Relaxed surfaces of ScGeSe (P4/nmm)

Miller indices refer to the conventional cell with roughly a = 3.8 Å, c = 8.0 Å. A slab's termination, or an adsorbate's site, needn't be the most stable one. Unless it was free, the lattice is the bulk crystal's, which may come from another functional.

A (001) slab (4 Ge, 4 Sc and 4 Se atoms), relaxed in r2SCAN:
12
Lattice="3.7033 0 0 0 3.7033 0 0 0 29.9412" pbc="T T F"
Se 2.777 2.777 7.314
Sc 0.926 0.926 8.252
Ge 2.777 0.926 10.668
Ge 0.926 2.777 10.668
Sc 2.777 2.777 13.099
Se 0.926 0.926 13.911
Se 2.777 2.777 16.03
Sc 0.926 0.926 16.843
Ge 2.777 0.926 19.274
Ge 0.926 2.777 19.274
Sc 2.777 2.777 21.689
Se 0.926 0.926 22.627
